Relaxed structures from a DFT study of these cases:
- an O vacancy with added N near the interface of HfO2 on Si(001)
- an O vacancy near the interface of HfO2 on Si(001)

They can include metastable forms and reference structures, such as a clean host or a free molecule. Learned potentials proposed many of the starting structures, and made any amorphous part.

A periodic cell (H4Hf39O90Si104), relaxed in r2SCAN:
237
Lattice="10.8885 0 0 0 10.8885 0 -0.3885 -0.5417 31.6355" pbc="T T T"
O 1.307 9.357 0.139
O 1.181 4.164 0.251
Si 7.626 8.383 0.384
Si 0.139 10.487 0.401
Si 5.343 10.711 0.41
Si 2.38 3.075 0.546
Si 10.847 5.193 0.638
Si 7.422 3.183 0.725
Si 5.807 4.978 0.717
Si 2.368 8.226 0.675
Si 1.211 1.32 1.678
Si 9.306 9.485 1.693
Si 6.512 1.34 1.829
Si 9.284 4.031 1.914
Si 3.952 4.113 1.921
Si 6.673 6.8 1.89
Si 3.907 9.508 1.863
Si 1.114 6.756 1.955
Si 7.99 -0.011 3.104
Si 10.703 2.612 3.142
Si 2.534 0.024 3.17
Si 5.26 8.136 3.218
Si 10.608 8.159 3.198
Si 5.198 2.665 3.275
Si 2.562 5.453 3.261
Si 8.032 5.477 3.288
Si 9.332 1.312 4.536
Si 1.169 4.027 4.524
Si 1.138 9.532 4.515
Si 6.643 9.525 4.522
Si 3.855 1.326 4.624
Si 6.607 4.071 4.569
Si 3.886 6.818 4.611
Si 9.361 6.813 4.651
Si 5.272 -0.031 5.917
Si 10.679 -0.025 5.918
Si 2.504 2.709 5.948
Si 7.986 2.698 5.903
Si 5.243 5.432 5.941
Si 10.739 5.41 5.926
Si 2.499 8.18 5.917
Si 7.965 8.18 5.941
Si 1.14 1.346 7.285
Si 6.622 1.342 7.287
Si 3.876 4.076 7.308
Si 9.349 4.061 7.265
Si 1.183 6.787 7.306
Si 6.605 6.809 7.284
Si 3.889 9.513 7.273
Si 9.329 9.519 7.311
Si 2.53 -0.006 8.613
Si 5.258 2.71 8.645
Si 7.984 5.437 8.602
Si 5.234 8.151 8.648
Si 7.972 -0.011 8.681
Si 10.694 2.717 8.651
Si 2.534 5.437 8.694
Si 10.688 8.144 8.656
Si 3.87 1.352 9.988
Si 9.345 1.371 10.023
Si 1.153 4.063 10.048
Si 6.639 4.094 9.979
Si 3.919 6.791 10.048
Si 9.32 6.767 10.003
Si 1.191 9.518 9.98
Si 6.581 9.509 10.029
Si 10.744 0.009 11.341
Si 5.208 0.013 11.369
Si 2.543 2.699 11.392
Si 7.998 2.77 11.362
Si 5.293 5.406 11.389
Si 10.67 5.433 11.401
Si 7.922 8.086 11.359
Si 2.54 8.177 11.361
Si 9.327 9.503 12.572
Si 6.561 1.461 12.655
Si 3.914 4.06 12.748
Si 1.205 6.782 12.697
Si 1.19 1.353 12.785
Si 9.316 4.094 12.828
Si 6.592 6.75 12.828
Si 3.872 9.535 12.759
Si 7.951 0.028 13.805
Si 10.681 8.174 13.942
Si 2.641 5.491 14.077
Si 5.132 8.088 14.111
Si 2.542 0 14.187
Si 5.266 2.74 14.188
Si -0.124 2.763 14.151
Si 7.943 5.396 14.287
Si 6.647 9.546 15.138
Si 9.288 1.283 15.234
Si 9.492 6.782 15.415
Si 1.163 9.4 15.413
Si 1.328 4.121 15.492
Si 3.984 1.312 15.586
Si 4.037 6.612 15.612
Si 6.601 3.981 15.756
Si 8.145 8.364 16.424
Si 10.394 -0.28 16.513
Si 2.102 7.596 16.571
Si 0.392 5.906 16.7
Si 5.587 -0.034 16.76
Si 7.777 2.212 16.751
Si 2.89 2.962 16.886
O 9.21 9.525 17.177
O 6.728 1.033 17.328
O 7.106 7.735 17.458
O 3.898 4.012 17.742
Si 5.473 4.566 17.809
H 8.521 2.737 17.925
O 10.627 0.463 17.985
H 2.229 8.072 17.974
O 5.033 9.901 18.032
O 2.291 2.196 18.206
O 0.016 5.464 18.227
O 5.731 5.955 18.647
Hf 5.947 8.04 19.037
O 5.897 3.602 19.165
Hf 9.261 10.266 19.226
Hf 0.982 1.41 19.455
O 7.624 9.202 19.495
O 3.836 7.9 19.62
O 1.666 10.304 19.553
Hf 3.652 10.009 19.708
O 8.142 0.948 19.846
O 10.593 2.889 19.829
O 8.614 6.27 19.849
Hf 10.114 4.906 19.925
O 4.587 1.061 20.003
Hf 4.021 3.173 20.223
O 10.118 8.774 20.227
O 2.518 4.485 20.466
Hf 6.867 5.148 20.455
O 8.447 3.837 20.578
O 5.365 9.541 20.727
Hf 6.419 0.429 20.816
O 10.473 0.403 20.786
O 6.554 7.224 20.822
O 2.183 1.963 21.027
O 4.851 4.995 21.08
Hf 3.281 6.573 21.119
Hf 8.456 7.915 21.197
Hf 9.156 2.07 21.329
O 0.368 5.295 21.5
Hf 0.828 9.592 21.468
O 1.508 7.653 21.584
O 2.909 10.113 21.646
O 7.56 9.913 21.938
O 7.199 1.907 22.033
O 4.222 2.804 22.233
Hf 1.619 3.779 22.246
O 9.13 6.338 22.406
O 4.365 7.536 22.38
O 6.91 4.993 22.497
O -0.258 2.82 22.553
O 5.288 0.319 22.702
Hf 3.287 0.872 22.735
O 10.08 8.71 22.752
Hf 5.653 8.953 22.829
O 3.014 5.337 22.916
Hf 0.15 6.755 23.002
Hf 5.058 4.501 23.249
O 0.952 -0.337 23.31
O 7.439 7.98 23.305
O 9.116 0.815 23.393
O 2.028 2.225 23.616
Hf 8.599 9.765 23.78
Hf 6.795 1.469 24.023
O 0.839 5.022 24.035
Hf 7.845 6.014 24.04
Hf 0.189 1.454 24.066
O 1.626 7.698 24.34
O 6.17 3.274 24.362
O 3.27 -0.255 24.482
O 5.728 6.002 24.532
O 6.7 10.346 24.541
O 9.929 6.661 24.833
O 4.933 8.585 24.765
Hf 2.62 5.948 24.933
O 3.705 4.194 25.099
O 8.558 4.429 25.2
Hf 1.643 9.56 25.271
O 5.08 1.387 25.505
O 0.254 2.839 25.517
O 8.93 9.61 25.718
O 0.711 0.391 25.793
O 7.983 1.496 25.752
Hf 10.515 4.778 25.76
O 7.646 7.046 25.871
Hf 4.789 10.309 25.875
Hf 5.664 7.254 26.135
Hf 4.328 2.953 26.482
O 1.413 5.621 26.523
O 3.644 6.812 26.473
Hf 9.419 7.747 26.597
O 0.365 8.67 26.744
Hf 7.76 3.274 26.789
O 3.066 9.49 26.773
O 5.9 4.165 26.892
O 6.211 9.194 27.049
Hf 7.993 -0.134 27.296
O 9.745 3.355 27.324
Hf 0.447 1.811 27.357
O 2.461 2.692 27.37
O 9.894 5.964 27.498
O 4.487 0.363 27.899
O 9.8 0.48 27.868
O 7.072 1.697 27.993
Hf 2.306 6.655 28.108
O 6.099 6.724 28.126
O 8.889 8.882 28.219
O 1.419 0.214 28.542
O 7.81 4.314 28.712
O 3.643 5.277 28.676
Hf -0.079 9.716 28.711
O 4.71 2.946 28.778
Hf 3.123 9.93 28.786
Hf 5.84 4.873 28.879
Hf 10.035 4.596 29.012
O 1.647 8.463 28.998
O 0.479 2.963 29.096
O 6.931 -0.44 29.176
Hf 2.448 3.626 29.185
O 1.162 5.362 29.165
O 4.383 8.457 29.232
Hf 6.366 8.481 29.194
Hf 5.631 1.167 29.279
O 7.489 7.356 30.493
O 10.188 10.255 30.517
O 4.419 -0.032 30.62
O 2.748 2.418 30.742
O 5.353 4.868 30.79
H 7.226 2.305 30.872
O 9.744 5.111 30.899
H 2.631 7.004 31.155
O 6.075 9.02 31.554
